Relaxed structures: F-43m ZnS(110) on Pnma LaGaO3(100)

2 cells of ZnS(110) on 1 of LaGaO3(100), with [001] along [001]; the film is strained by +2.6% and +2.3% in the plane and −1.6% along its normal. The learned potential PET-MAD placed the film on the substrate, for up to three pairs of terminations. DFT then relaxed up to 6 Å on each side of the interface, with the rest of the substrate held and the rest of the film rigid, and the same atoms of each slab alone.

The interface (14 Ga, 14 La, 42 O, 20 S and 20 Zn atoms), relaxed in r2SCAN+rVV10:
110
Lattice="5.5103 0 0 0 7.7711 0 0 0 50.4" pbc="T T F"
O 1.032 3.967 6.674
O 1.028 7.688 6.674
La 0.16 1.944 7.521
O 3.164 5.83 7.526
O 2.596 1.939 7.702
Ga 2.615 3.963 7.715
La 0.061 5.83 7.737
Ga 2.613 7.696 7.714
O 4.293 0.219 8.775
O 4.291 3.667 8.771
O 1.589 4.148 9.308
O 1.587 7.505 9.307
La 2.841 1.942 10.23
O 0.347 1.943 10.371
Ga 5.508 3.898 10.389
O 5.153 5.828 10.38
Ga 5.508 7.759 10.39
La 2.749 5.828 10.584
O 4.005 0.286 11.634
O 4.006 3.598 11.634
O 1.233 4.173 11.935
O 1.233 7.484 11.935
La 5.482 1.943 13.04
O 3.137 5.828 13.112
Ga 2.755 0 13.161
O 2.374 1.943 13.211
Ga 2.755 3.886 13.161
La 0.028 5.828 13.283
O 4.277 0.287 14.387
O 4.277 3.599 14.387
O 1.522 4.173 14.681
O 1.522 7.484 14.681
La 2.784 1.943 15.785
Ga 0 0 15.907
Ga 0 3.886 15.907
O 5.129 5.828 15.857
O 0.382 1.943 15.956
La 2.727 5.828 16.029
O 3.988 0.287 17.133
O 3.988 3.599 17.133
O 1.233 4.173 17.426
O 1.233 7.484 17.426
La 5.482 1.943 18.53
O 3.137 5.828 18.602
Ga 2.755 0 18.652
O 2.374 1.943 18.702
Ga 2.755 3.886 18.652
La 0.028 5.828 18.774
O 4.307 0.249 19.832
O 4.307 3.636 19.832
O 1.54 4.129 20.226
O 1.54 7.528 20.226
La 2.762 1.943 21.224
O 5.203 5.828 21.318
Ga 5.505 0 21.429
Ga 5.505 3.885 21.429
O 0.328 1.943 21.471
La 2.772 5.828 21.464
O 3.897 0.222 22.472
O 3.897 3.664 22.472
O 1.011 4.136 23.191
O 1.01 7.521 23.191
O 2.331 1.943 23.836
O 2.99 5.829 23.869
Ga 2.745 0.046 23.966
Ga 2.745 3.84 23.967
La 5.402 1.943 24.123
La 5.295 5.829 24.478
O 4.103 0.134 25.27
O 4.103 3.753 25.271
S 1.559 1.946 26.8
S 1.679 5.832 26.809
Zn 2.998 0.084 26.942
Zn 2.999 3.809 26.943
S 4.438 0 28.737
Zn 0.263 1.947 28.713
S 4.438 3.893 28.738
Zn 0.285 5.832 28.687
Zn 3.006 0 30.593
S 1.674 1.946 30.584
Zn 3.006 3.893 30.594
S 1.667 5.832 30.579
S 4.425 0.004 32.451
Zn 0.259 1.946 32.452
S 4.425 3.889 32.451
Zn 0.259 5.832 32.452
Zn 3.014 0.004 34.319
S 1.67 1.946 34.319
Zn 3.014 3.889 34.319
S 1.67 5.832 34.319
S 4.425 0.004 36.186
Zn 0.259 1.946 36.187
S 4.425 3.889 36.186
Zn 0.259 5.832 36.187
Zn 3.014 0.004 38.055
S 1.67 1.946 38.054
Zn 3.014 3.889 38.055
S 1.67 5.832 38.054
S 4.409 0.011 39.936
Zn 0.249 1.954 39.895
S 4.409 3.896 39.936
Zn 0.249 5.839 39.895
S 1.668 1.958 41.78
S 1.668 5.844 41.78
Zn 3.01 0.016 41.859
Zn 3.01 3.901 41.859
Zn 5.384 1.963 43.202
Zn 5.384 5.848 43.202
S 4.356 0.019 43.74
S 4.356 3.905 43.74

The strained slab of F-43m ZnS(110) alone (20 S and 20 Zn atoms), relaxed in r2SCAN+rVV10:
40
Lattice="5.5103 0 0 0 7.7711 0 0 0 30.24" pbc="T T F"
S 1.583 1.951 6.631
S 1.583 5.837 6.631
Zn 2.614 0.009 7.168
Zn 2.614 3.895 7.168
Zn 0.242 1.95 8.515
Zn 0.242 5.835 8.515
S 4.409 0.007 8.592
S 4.409 3.892 8.593
S 1.642 1.948 10.439
S 1.642 5.833 10.439
Zn 2.993 0.005 10.477
Zn 2.993 3.89 10.477
S 4.416 0.002 12.32
Zn 0.25 1.945 12.32
S 4.416 3.888 12.32
Zn 0.25 5.83 12.32
Zn 3.005 0.002 14.188
S 1.661 1.945 14.187
Zn 3.005 3.888 14.188
S 1.661 5.83 14.187
S 4.416 0.002 16.055
Zn 0.25 1.945 16.056
S 4.416 3.888 16.055
Zn 0.25 5.83 16.056
Zn 3.005 0.002 17.923
S 1.661 1.945 17.923
Zn 3.005 3.888 17.923
S 1.661 5.83 17.923
S 4.4 0.009 19.804
Zn 0.24 1.952 19.764
S 4.4 3.895 19.804
Zn 0.24 5.838 19.764
S 1.66 1.957 21.649
S 1.66 5.842 21.649
Zn 3.001 0.014 21.728
Zn 3.001 3.9 21.728
Zn 5.375 1.961 23.07
Zn 5.375 5.847 23.07
S 4.347 0.018 23.609
S 4.347 3.903 23.609

The interface (14 Ga, 14 La, 42 O, 20 S and 20 Zn atoms), relaxed in r2SCAN+rVV10:
110
Lattice="5.5103 0 0 0 7.7711 0 0 0 51.2" pbc="T T F"
O 1.026 3.901 6.911
O 4.745 7.749 6.865
O 2.537 1.768 7.818
Ga 3.117 7.728 7.847
La 0.128 1.846 7.893
Ga 2.582 3.889 7.931
La 0.034 5.755 7.947
O 2.949 5.832 7.857
O 4.255 3.638 8.876
O 1.3 7.517 9.247
O 4.018 0.18 9.469
O 1.591 4.049 9.559
O 0.307 1.94 10.644
La 2.779 1.924 10.553
O 5.134 5.769 10.59
Ga 0.008 3.883 10.673
La 2.716 5.895 10.706
Ga 5.49 7.729 10.662
O 3.98 3.593 11.845
O 4.046 0.281 11.993
O 1.233 4.173 12.173
O 1.233 7.484 12.173
La 5.482 1.943 13.277
O 3.137 5.828 13.349
Ga 2.755 0 13.399
O 2.374 1.943 13.448
Ga 2.755 3.886 13.399
La 0.028 5.828 13.521
O 4.277 0.287 14.625
O 4.277 3.599 14.625
O 1.522 4.173 14.918
O 1.522 7.484 14.918
La 2.784 1.943 16.022
Ga 0 0 16.144
Ga 0 3.886 16.144
O 5.129 5.828 16.095
O 0.382 1.943 16.194
La 2.727 5.828 16.266
O 3.988 0.287 17.37
O 3.988 3.599 17.37
O 1.233 4.173 17.663
O 1.233 7.484 17.663
La 5.482 1.943 18.768
O 3.137 5.828 18.84
Ga 2.755 0 18.89
O 2.374 1.943 18.939
Ga 2.755 3.886 18.89
La 0.028 5.828 19.011
O 4.359 3.663 20.019
O 4.126 0.253 20.307
O 1.386 7.501 20.259
O 1.567 4.148 20.453
La 2.745 1.94 21.558
Ga 0.013 3.899 21.63
Ga 0.04 0.04 21.654
O 0.312 1.97 21.67
La 2.759 5.864 21.681
O 5.221 5.872 21.662
O 3.877 3.738 22.588
O 1.55 7.661 22.838
O 4.319 0.211 23.34
O 1.218 4.122 23.277
Ga 2.986 3.918 24.247
O 2.561 2.042 24.349
O 2.981 5.875 24.304
Ga 2.651 0.056 24.355
La 0.096 2.031 24.405
La 0.003 5.903 24.438
O 4.6 3.895 25.189
O 1.225 7.748 25.564
S 5.023 1.873 27.464
S 5.038 5.872 27.493
Zn 0.893 7.766 27.499
Zn 0.458 3.867 27.916
Zn 3.63 1.903 29.308
S 2.302 3.869 29.305
Zn 3.623 5.84 29.315
S 2.311 7.76 29.318
S 5.052 1.934 31.187
Zn 0.892 3.871 31.201
S 5.051 5.808 31.19
Zn 0.876 7.756 31.177
Zn 3.643 1.927 33.052
S 2.299 3.87 33.051
Zn 3.643 5.813 33.052
S 2.299 7.756 33.051
S 5.054 1.927 34.919
Zn 0.888 3.87 34.92
S 5.054 5.813 34.919
Zn 0.888 7.756 34.92
Zn 3.643 1.927 36.787
S 2.299 3.87 36.786
Zn 3.643 5.813 36.787
S 2.299 7.756 36.786
S 5.054 1.927 38.654
Zn 0.888 3.87 38.655
S 5.054 5.813 38.654
Zn 0.888 7.756 38.655
Zn 3.633 1.935 40.495
S 2.283 3.877 40.536
Zn 3.633 5.82 40.495
S 2.283 7.763 40.536
S 5.053 1.939 42.38
S 5.053 5.825 42.38
Zn 0.884 3.882 42.459
Zn 0.884 7.768 42.459
Zn 3.259 1.944 43.802
Zn 3.259 5.829 43.802
S 2.23 0 44.341
S 2.23 3.886 44.341
